Relaxed crystal structures

CsH3 (R3m), relaxed in r2SCAN+rVV10:
{"group": "R3m", "cell": {"a": 4.965, "c": 11.411}, "sites": [["Cs", "3a", 0, 0, 0], ["H", "3a", 0, 0, 0.2602], ["H", "3a", 0, 0, 0.4344], ["H", "3a", 0, 0, 0.5015]]}

CsKH2 (R-3m), relaxed in r2SCAN+rVV10:
{"group": "R-3m", "cell": {"a": 4.168, "c": 21.021}, "sites": [["Cs", "3a", 0, 0, 0], ["K", "3b", 0, 0, 0.5], ["H", "6c", 0, 0, 0.2406]]}

CsKH2 (P63/mmc), relaxed in r2SCAN+rVV10:
{"group": "P6_3/mmc", "cell": {"a": 4.136, "c": 14.023}, "sites": [["Cs", "2d", "1/3", "2/3", 0.75], ["K", "2a", 0, 0, 0], ["H", "4f", "1/3", "2/3", 0.1114]]}

CsH (P63/mmc), relaxed in r2SCAN+rVV10:
{"group": "P6_3/mmc", "cell": {"a": 4.308, "c": 7.498}, "sites": [["Cs", "2c", "1/3", "2/3", 0.25], ["H", "2a", 0, 0, 0]]}

CsNaH2 (P63/mmc), relaxed in r2SCAN+rVV10:
{"group": "P6_3/mmc", "cell": {"a": 3.832, "c": 13.4}, "sites": [["Cs", "2d", "1/3", "2/3", 0.75], ["Na", "2a", 0, 0, 0], ["H", "4f", "1/3", "2/3", 0.098]]}

CsKH2 (P4/nmm), relaxed in r2SCAN+rVV10:
{"group": "P4/nmm", "origin": 2, "cell": {"a": 4.873, "c": 9.541}, "sites": [["Cs", "2c", 0.25, 0.25, 0.6756], ["K", "2c", 0.25, 0.25, 0.095], ["H", "2a", 0.75, 0.25, 0], ["H", "2c", 0.25, 0.25, 0.3668]]}

CsKH2 (I41/amd), relaxed in r2SCAN+rVV10:
{"group": "I4_1/amd", "origin": 2, "cell": {"a": 6.041, "c": 11.835}, "sites": [["Cs", "4b", 0, 0.25, 0.375], ["K", "4a", 0, 0.75, 0.125], ["H", "8e", 0, 0.25, 0.106]]}

CsKH2 (P-3m1), relaxed in r2SCAN+rVV10:
{"group": "P-3m1", "cell": {"a": 4.061, "c": 7.344}, "sites": [["Cs", "1b", 0, 0, 0.5], ["K", "1a", 0, 0, 0], ["H", "2d", "1/3", "2/3", 0.2241]]}

CsRbH2 (R-3m), relaxed in r2SCAN+rVV10:
{"group": "R-3m", "cell": {"a": 4.313, "c": 21.354}, "sites": [["Cs", "3a", 0, 0, 0], ["Rb", "3b", 0, 0, 0.5], ["H", "6c", 0, 0, 0.2447]]}

CsKH2 (P3m1), relaxed in r2SCAN+rVV10:
{"group": "P3m1", "cell": {"a": 4.39, "c": 7.43}, "sites": [["H", "1a", 0, 0, 0], ["Cs", "1c", "2/3", "1/3", 0.2023], ["H", "1b", "1/3", "2/3", 0.5054], ["K", "1a", 0, 0, 0.6593]]}

CsRbH2 (P4/mmm), relaxed in r2SCAN+rVV10:
{"group": "P4/mmm", "cell": {"a": 4.342, "c": 6.157}, "sites": [["Cs", "1a", 0, 0, 0], ["Rb", "1d", 0.5, 0.5, 0.5], ["H", "1c", 0.5, 0.5, 0], ["H", "1b", 0, 0, 0.5]]}
